Relaxed structures: amorphous Hf43Al26Zr26Y5 oxide

A learned potential made each cell by melting and quenching, and DFT then relaxed it at 0 K.

A cell of the glass, with its volume free (Al10Hf15O66Y2Zr9), relaxed in r2SCAN+rVV10:
102
Lattice="10.7839 0 0 0 10.7839 0 0 0 10.7839" pbc="T T T"
O 9.382 7.697 0.113
Zr 5.172 3.957 0.481
Al 9.194 5.941 0.468
O 5.626 0.083 0.579
Zr 10.028 0.826 0.651
Al 8.028 3.14 0.805
O 8.424 10.287 0.849
O 4.522 5.868 0.903
Hf 0.621 4.412 1.208
O 9.34 4.24 1.342
O 2.82 0.673 1.506
O 3.556 3.121 1.489
O 2.082 5.794 1.525
Zr 4.099 9.764 1.523
O 0.355 10.062 1.63
O 8.369 1.763 1.922
O 0.303 2.107 1.88
O 6.674 4.081 1.887
Y 0.801 7.865 1.929
O 3.166 7.99 1.976
O 10.21 6.248 2.051
Hf 7.034 0.266 2.211
Al 3.744 6.398 2.518
O 5.749 9.302 2.573
O 5.544 1.466 2.929
Hf 3.643 1.853 3.118
Al 6.521 5.185 3.234
O 5.44 6.587 3.22
O 0.645 4.15 3.278
Hf 1.116 10.665 3.337
O 7.883 6.29 3.532
O 8.019 9.768 3.504
O 3.21 10.386 3.61
Al 10.716 2.439 3.672
Hf 9.697 5.437 3.865
Hf 6.738 8.169 3.918
O 0.835 8.869 4.047
O 3.203 5.856 4.11
O 10.163 0.708 4.166
O 1.614 1.753 4.177
O 3.227 3.517 4.328
Al 1.757 4.88 4.463
O 9.503 3.48 4.617
O 5.924 4.24 4.616
O 0.564 6.321 4.623
O 4.292 1.303 5.243
Al 4.296 4.738 5.15
O 7.274 0.79 5.304
O 5.361 8.706 5.28
Hf 8.89 10.371 5.331
O 8.082 8.401 5.562
Zr 3.81 10.138 5.613
Zr 6.154 2.324 5.771
O 9.026 5.715 5.924
O 2.86 8.25 5.898
O 1.338 4.085 5.997
Hf 0.948 7.855 5.962
Hf 2.543 2.397 6.075
Al 9.176 3.992 6.309
O 10.449 9.3 6.389
O 2.181 0.406 6.497
O 4.364 3.367 6.533
O 3.902 5.701 6.608
Al 8.188 7.082 6.704
O 7.648 3.328 6.783
Hf 4.633 7.539 6.912
O 9.302 0.816 7.101
O 6.49 6.702 7.068
O 0.504 6.524 7.596
O 4.395 9.531 7.577
O 6.076 1.747 7.749
O 9.961 3.508 7.803
Y 0.453 0.027 7.938
O 2.224 3.002 8.065
Zr 8.224 1.947 8.32
Hf 3.911 4.331 8.259
O 1.658 8.961 8.338
O 8.56 7.396 8.41
Hf 0.752 4.542 8.51
O 4.504 7.088 8.86
Al 3.226 9.594 8.903
O 7.342 0.163 9.138
O 2.538 5.461 9.205
Zr 6.658 6.473 9.239
Hf 10.731 7.713 9.239
O 5.508 4.755 9.329
O 9.96 9.611 9.26
O 3.499 0.487 9.38
Hf 5.513 1.084 9.583
O 4.165 2.793 9.788
O 0.79 0.86 10.014
Zr 8.099 9.218 10.007
O 10.589 5.548 10.099
O 9.078 2.221 10.183
O 6.535 8.063 10.335
O 1.237 3.482 10.363
O 7.724 5.347 10.492
Hf 3.193 6.919 10.524
O 3.702 8.925 10.46
Zr 2.442 1.859 10.583
O 6.595 2.553 10.575
O 1.354 7.709 10.621

A cell of the glass, with its volume free (Al8Hf15O63Y2Zr9), relaxed in r2SCAN+rVV10:
97
Lattice="10.5929 0 0 0 10.5929 0 0 0 10.5929" pbc="T T T"
O 7.025 5.918 0.021
O 3.244 9.224 0.074
Hf 6.098 0.481 0.222
O 6.357 9.077 0.151
O 4.582 4.606 0.412
O 2.345 6.34 0.36
O 8.088 0.61 0.818
O 6.066 2.425 0.854
O 9.63 6.276 0.962
O 9.896 9.409 1.091
O 0.802 3.763 1.17
Hf 6.107 7.249 1.159
Hf 0.682 7.287 1.306
Hf 2.751 4.623 1.436
O 1.037 1.199 1.503
O 8.309 4.282 1.661
O 4.906 0.085 1.928
Al 0.515 10.257 2.032
Hf 7.834 2.422 2.138
O 7.813 7.919 2.075
Hf 3.56 9.199 2.105
O 1.605 8.908 2.21
O 4.487 7.519 2.374
Al 0.896 2.674 2.583
O 1.455 5.837 2.596
O 2.733 2.882 2.676
O 6.499 5.919 2.755
Zr 8.552 6.029 2.792
O 9.727 2.264 2.929
Zr 8.383 9.631 2.941
O 7.266 0.712 3.269
O 3.767 5.143 3.338
O 10.209 7.359 3.385
O 10.296 10.239 3.563
Hf 5.365 0.281 3.967
O 6.251 9 4.043
O 3.569 9.853 4.03
O 5.026 2.293 4.134
O 7.624 3.164 4.083
Zr 5.203 6.353 4.246
O 0.979 3.472 4.338
O 9.522 5.046 4.309
Hf 0.785 5.833 4.432
Zr 3.347 3.534 4.537
O 8.657 9.036 4.848
Hf 9.576 2.988 4.887
Al 6.225 3.169 5.126
O 1.669 7.538 5.157
Zr 0.077 8.898 5.174
O 5.272 4.631 5.336
O 7.193 6.668 5.277
Al 7.15 8.443 5.441
O 4.209 7.506 5.727
O 1.526 10.323 5.712
O 2.244 5.12 5.905
O 4.968 0.138 5.986
Zr 3.338 9.505 6.141
O 9.857 1.584 6.306
O 3.616 2.657 6.409
O 9.888 7.003 6.407
O 8.763 3.931 6.52
Al 2.818 6.704 6.524
O 6.536 2.292 6.6
Zr 8.268 5.779 6.922
O 6.928 9.139 6.965
O 10.306 9.476 7.154
Zr 0.747 0.667 7.508
O 2.993 0.455 7.631
Hf 5.007 1.445 7.574
O 2.121 7.996 7.597
Y 2.695 3.856 7.916
O 6.611 6.636 7.949
Y 8.358 2.233 8.062
O 3.553 5.922 8.133
O 0.92 2.672 8.203
Hf 10.198 7.895 8.362
O 4.376 9.169 8.392
O 4.836 3.329 8.695
O 7.415 4.279 8.732
O 9.451 6.021 8.698
Hf 6.357 8.522 8.673
O 6.626 0.739 8.833
O 9.75 0.71 9.113
Zr 5.622 5.265 9.178
O 8.569 8.741 9.268
Hf 3 7.551 9.431
Al 3.182 10.462 9.361
O 1.521 0.425 9.557
O 4.333 1.119 9.875
O 0.869 7.943 9.89
O 9.442 3.056 10.001
O 4.964 7.131 9.973
Hf 0.747 2.245 10.237
O 2.674 3.177 10.258
Hf 8.748 4.891 10.276
Al 9.075 10.149 10.265
Al 4.486 2.878 10.44

A cell of the glass, with its volume free (Al9Hf15O63YZr9), relaxed in r2SCAN+rVV10:
97
Lattice="10.5115 0 0 0 10.5115 0 0 0 10.5115" pbc="T T T"
O 7.792 0.235 0.035
O 6.344 5.211 0.102
O 8.849 5.738 0.314
O 3.26 4.839 0.434
O 9.297 2.791 0.477
O 2.636 8.895 0.524
O 6.702 8.141 0.647
O 4.21 6.978 0.828
Al 10.131 6.837 0.865
Zr 4.786 8.935 0.885
Zr 5.444 1.624 1.111
Zr 7.93 4.142 1.107
O 0.474 10.431 1.137
O 1.618 2.742 1.173
Zr 4.907 5.281 1.546
O 1.066 6.044 1.451
Hf 8.078 9.395 1.644
Zr 10.415 1.718 1.778
O 3.65 0.88 1.927
O 9.4 8.014 1.857
O 6.101 10.387 1.934
O 4.576 3.326 2.149
O 6.959 2.091 2.596
O 9.035 0.423 2.727
O 4.275 8.779 2.742
Y 2.086 9.648 2.668
Hf 2.878 2.479 2.988
O 7.297 4.613 2.961
Al 1.396 5.767 3.127
O 1.223 1.262 3.346
O 5.122 6.158 3.337
O 9.606 2.945 3.534
Al 6.825 0.476 3.567
O 2.261 7.175 3.632
O 1.926 4.15 3.694
O 7.353 9.249 3.693
Al 7.815 2.956 3.913
O 10.391 5.535 3.893
O 0.573 9.467 4.284
Hf 4.031 7.664 4.364
Hf 10.05 0.689 4.613
O 5.545 0.799 4.714
O 3.183 9.641 4.713
Al 0.249 3.893 4.843
Hf 6.349 5.408 4.776
O 7.95 6.684 4.813
O 8.007 1.293 4.924
O 3.392 2.254 4.996
Al 7.267 8.288 5.135
O 6.752 3.502 5.247
Al 9.593 6.294 5.204
Al 3.937 0.531 5.496
O 5.725 7.535 5.601
O 0.364 2.242 5.717
O 4.527 5.309 5.717
O 9.44 4.669 5.975
Hf 1.604 8.955 6.006
O 0.026 7.448 6.136
O 3.139 7.621 6.243
O 1.408 4.632 6.313
Hf 3.268 3.866 6.388
Hf 6.568 1.563 6.465
O 8.056 8.94 6.473
O 10.269 10.375 6.456
O 2.513 0.355 6.772
O 5 0.174 6.968
O 4.934 2.627 7.275
Hf 4.619 6.852 7.504
Hf 0.786 1.305 7.561
Hf 9.548 8.571 7.631
Zr 10.394 4.861 7.778
O 2.428 2.688 7.904
O 7.432 2.978 7.912
O 7.337 0.504 8.043
O 6.417 5.691 7.993
O 1.077 9.019 7.982
O 3.977 4.868 8.159
O 9.12 6.462 8.178
Hf 3.907 1.034 8.419
O 10.17 2.927 8.401
O 5.954 8.158 8.611
Zr 5.787 3.884 8.749
O 3.321 7.443 8.82
O 10.053 0.412 9.004
O 1.335 5.102 9.248
Al 6.825 9.728 9.189
Hf 8.473 1.746 9.277
O 8.36 8.654 9.27
O 2.129 0.797 9.377
Zr 7.411 6.837 9.41
O 5.154 0.012 9.876
O 4.303 2.561 9.862
Zr 2.331 3.418 9.909
Hf 1.084 9.647 9.932
O 0.49 7.662 10.084
Hf 2.385 6.679 10.326
O 6.82 2.808 10.4

A cell of the glass, with its volume free (Al10Hf15O66Y2Zr9), relaxed in r2SCAN+rVV10:
102
Lattice="10.6908 0 0 0 10.6908 0 0 0 10.6908" pbc="T T T"
O 6.04 8.539 0.004
Y 5.099 1.768 0.188
Al 7.235 4.736 0.324
O 1.89 5.132 0.319
Y 8.602 1.61 0.444
O 4.081 6.581 0.395
Zr 1.582 1.018 0.524
Hf 10.532 4.224 0.524
Hf 9.893 7.318 0.8
Al 2.783 3.715 0.952
O 3.35 8.796 1.045
O 3.354 0.755 1.341
O 8.754 5.54 1.348
Hf 2.178 7.066 1.355
O 4.304 3.421 1.667
O 6.223 5.259 1.716
Hf 7.153 8.936 1.692
O 1.461 2.94 1.846
O 8.441 10.56 1.818
O 6.8 2.362 1.857
O 0.623 8.497 1.856
O 0.243 0.574 1.991
O 0.378 5.908 2.033
Al 4.977 6.483 1.962
O 5.73 10.531 1.98
Al 4.018 10.037 2.095
O 9.665 3.341 2.223
O 8.875 7.964 2.438
O 5.601 7.958 2.703
O 3.372 6.187 2.787
Zr 10.008 9.683 3.043
Zr 5.679 3.741 3.127
Zr 7.141 0.879 3.337
Zr 9.547 5.26 3.322
Hf 0.251 2.116 3.413
O 7.354 9.497 3.772
O 3.651 9.888 3.789
O 9.127 1.051 4.09
O 5.76 5.574 4.206
O 0.956 0.153 4.414
O 4.088 3.685 4.365
O 7.075 2.801 4.464
Hf 5.505 9.149 4.618
O 1.491 2.898 4.745
O 9.759 3.591 4.674
Zr 3.709 5.754 4.841
O 0.264 5.921 4.817
O 8.47 6.238 4.783
O 5.919 0.504 4.878
O 10.055 8.921 4.95
Al 2.639 10.552 5.081
O 3.778 7.721 5.167
O 3.449 1.307 5.601
Al 3.085 3.024 5.718
Zr 8.526 2.188 5.848
Hf 6.798 6.036 5.887
Hf 0.529 4.23 6.002
O 6.252 7.917 6.045
Al 0.169 10.128 6.041
O 2.448 4.783 6.067
Zr 9.894 7.248 6.132
O 4.589 9.811 6.484
O 10.091 0.937 6.602
O 4.829 5.856 6.645
O 1.894 9.868 6.575
Hf 5.074 1.081 6.822
O 4.443 3.139 7.069
O 7.114 1.477 7.177
O 9.578 3.368 7.223
Hf 4.24 7.925 7.168
O 7.114 4.58 7.324
O 1.807 2.623 7.384
O 0.031 5.773 7.394
O 10.526 8.768 7.433
O 8.346 6.837 7.465
O 2.341 7.191 7.684
O 7.18 9.554 8.076
Zr 0.111 1.938 8.472
Al 3.259 2.803 8.49
Hf 5.386 4.936 8.505
Hf 8.966 4.97 8.511
Hf 1.593 9.039 8.498
Al 7.582 0.453 8.574
O 4.341 1.304 8.71
O 5.319 7.091 8.746
O 3.333 4.67 8.799
Hf 1.572 5.749 8.948
O 3.6 9.001 8.941
O 9.173 0.918 9.061
O 0.363 4 9.1
Hf 7.266 7.925 9.091
O 1.23 0.186 9.355
O 7.337 5.856 9.626
O 10.13 5.979 9.947
O 6.862 0.847 10.104
O 5.88 3.789 10.062
O 1.331 7.579 10.111
O 2.745 2.582 10.247
O 8.611 3.743 10.242
Al 4.38 8.146 10.282
O 0.004 2.197 10.589
O 8.547 8.447 10.567

A cell of the glass, with its volume free (Al8Hf15O63Y2Zr9), relaxed in r2SCAN+rVV10:
97
Lattice="10.6255 0 0 0 10.6255 0 0 0 10.6255" pbc="T T T"
O 0.277 2.495 0.121
O 6.769 5.711 0.164
O 9.022 0.752 0.333
O 10.084 8.317 0.273
O 3.251 3.789 0.527
Hf 7.75 7.37 0.547
O 3.176 1.225 0.649
O 6.4 0.638 0.737
O 3.96 6.171 0.732
O 0.702 10.579 0.732
O 8.85 3.783 1.042
O 2.262 8.081 0.97
Zr 5.003 2.102 1.11
O 9.285 6.179 1.444
O 8.086 9.349 1.376
Al 9.855 9.763 1.411
O 4.315 9.606 1.457
Hf 0.52 6.954 1.622
O 6.126 7.859 1.811
Zr 2.422 10.245 1.779
Hf 9.611 2.094 1.869
O 5.222 3.943 1.968
Al 3.518 4.704 2.091
Zr 4.132 7.664 2.217
Zr 6.265 9.922 2.318
O 1.756 5.428 2.411
Al 8.609 4.77 2.535
O 10.587 8.549 2.753
O 9.661 0.287 2.882
O 0.529 2.653 2.94
O 5.278 1.161 2.962
O 7.183 5.574 3.066
O 8.341 2.958 3.303
O 4.158 5.949 3.344
O 2.642 8.626 3.43
O 2.847 0.573 3.551
O 3.147 3.421 3.554
O 9.996 5.22 3.764
Hf 1.234 4.114 3.874
O 5.162 8.933 3.936
O 7.551 9.725 3.993
Al 4.132 1.969 4.144
Hf 5.719 4.986 4.133
Zr 9.512 9.44 4.286
O 5.594 3.026 4.693
Hf 3.533 9.723 4.826
O 8.634 7.562 4.954
Hf 7.512 2.511 5.118
Zr 6.686 8.405 5.327
O 7.768 4.73 5.541
O 5.922 6.526 5.505
Hf 9.538 5.898 5.627
O 3.952 1.033 5.724
O 9.332 1.956 5.837
O 0.742 4.69 5.867
O 6.898 0.791 5.986
O 9.834 10.018 6.113
O 4.176 4.645 6.198
O 2.123 9.547 6.322
O 1.593 2.419 6.388
O 4.846 8.606 6.482
O 2.598 6.625 6.75
O 10.522 7.32 6.873
Al 1.545 7.984 6.96
Hf 10.398 3.015 7.117
Hf 4.62 6.48 7.1
O 7.355 9.016 7.131
Hf 8.489 0.399 7.23
O 7.237 2.939 7.237
Hf 2.503 4.33 7.174
Hf 2.549 0.783 7.312
Al 7.451 4.632 7.321
O 9.233 4.758 7.568
Y 5.472 1.937 7.835
O 6.108 5.397 8.136
O 3.32 2.622 8.209
O 4.232 0.085 8.263
Hf 5.674 9.297 8.332
O 9.569 1.803 8.449
O 0.99 3.904 8.63
O 6.919 0.447 8.724
O 1.456 8.285 8.714
O 3.484 5.333 8.776
O 1.365 0.867 8.893
O 4.469 7.704 8.887
Hf 10.014 8.112 8.877
O 9.405 9.993 8.93
O 8.773 6.68 9.361
Al 10.417 0.837 9.802
Zr 2.695 7.038 9.833
O 5.582 2.92 9.895
O 6.919 8.802 9.876
Zr 2.139 2.597 10.031
Y 9.822 4.745 9.973
Zr 5.193 4.883 10.13
Al 7.613 10.46 10.311
O 0.925 6.093 10.369

A cell of the glass, with its volume free (Al9Hf15O63YZr9), relaxed in r2SCAN+rVV10:
97
Lattice="10.5575 0 0 0 10.5575 0 0 0 10.5575" pbc="T T T"
Al 0.625 2.463 0.148
Hf 6.283 4.241 0.068
O 9.422 9.34 0.096
O 6.512 10.54 0.148
Hf 3.804 6.86 0.424
O 1.275 10.155 0.525
O 10.281 6.76 0.801
O 7.055 8.37 1.098
O 2.936 2.34 1.384
O 7.656 5.003 1.385
Hf 1.16 5.522 1.439
Zr 8.442 6.987 1.549
Zr 2.956 9.711 1.538
O 10.512 1.715 1.556
Al 5.921 9.704 1.592
O 2.13 7.724 1.688
O 3.22 5.425 1.778
O 4.686 8.305 1.762
Hf 10.17 10.24 1.752
O 4.589 0.384 1.93
O 5.58 3.569 1.89
O 0.387 4.099 2.618
Hf 4.339 2.229 2.825
O 9.097 8.675 2.764
O 1.14 9.692 3.011
Al 10.275 2.349 3.212
O 9.19 0.734 3.336
Zr 7.102 4.162 3.315
O 6.341 9.703 3.326
Al 3.904 5.356 3.385
O 0.701 6.526 3.393
O 5.544 6.056 3.455
Al 1.832 7.898 3.52
O 8.317 6.024 3.601
O 3.358 9.223 3.68
O 8.946 3.429 3.857
Zr 5.151 8.089 3.923
O 6.164 2.353 4.015
O 3.505 3.78 3.98
O 1.155 1.712 4.186
Hf 8.213 9.787 4.199
Hf 10.215 5.123 4.312
O 3.242 6.77 4.278
O 3.795 1.192 4.639
Zr 2.062 10.545 4.727
O 7.039 8.034 5.045
O 0.96 4.126 5.285
Al 7.659 6.384 5.264
O 1.529 8.469 5.29
O 6.884 4.715 5.356
Zr 2.446 2.914 5.695
O 9.592 9.522 5.692
Zr 5.669 1.479 5.811
O 7.226 0.041 5.913
O 9.329 6.485 5.983
O 4.745 8.425 6.08
Hf 3.075 7.095 6.346
O 4.444 3.126 6.39
O 2.06 0.87 6.583
Hf 0.099 8.093 6.739
O 1.363 6.222 6.785
Al 6.453 8.306 6.858
O 9.5 1.536 7.01
O 6.771 6.516 6.967
Hf 5.766 4.54 7.06
O 4.149 5.695 7.148
Al 8.678 10.399 7.078
O 6.704 2.51 7.325
O 4.947 0.503 7.469
O 1.647 3.34 7.617
O 8.193 8.547 7.65
O 2.381 8.459 7.742
Hf 0.686 1.206 8.031
O 0.095 9.796 8.045
O 9.645 4.507 8.168
Zr 8.451 6.253 8.21
Hf 8.512 2.802 8.388
Zr 3.975 9.531 8.412
Hf 1.037 5.052 8.48
O 10.384 7 8.502
O 5.784 8.685 8.541
O 7.777 0.342 8.567
O 7.146 4.619 8.63
Hf 5.99 1.261 9.185
O 9.981 2.028 9.481
O 1.85 1.739 9.627
O 4.806 2.966 9.709
O 4.118 0.477 9.831
Hf 7.649 9.093 9.751
O 2.126 6.25 9.92
O 8.022 7.001 9.938
Y 0.894 8.288 9.946
O 7.356 2.563 10.052
O 5.245 5.86 10.201
O 3.289 8.692 10.192
Al 3.415 2.033 10.295
O 0.821 4.183 10.456
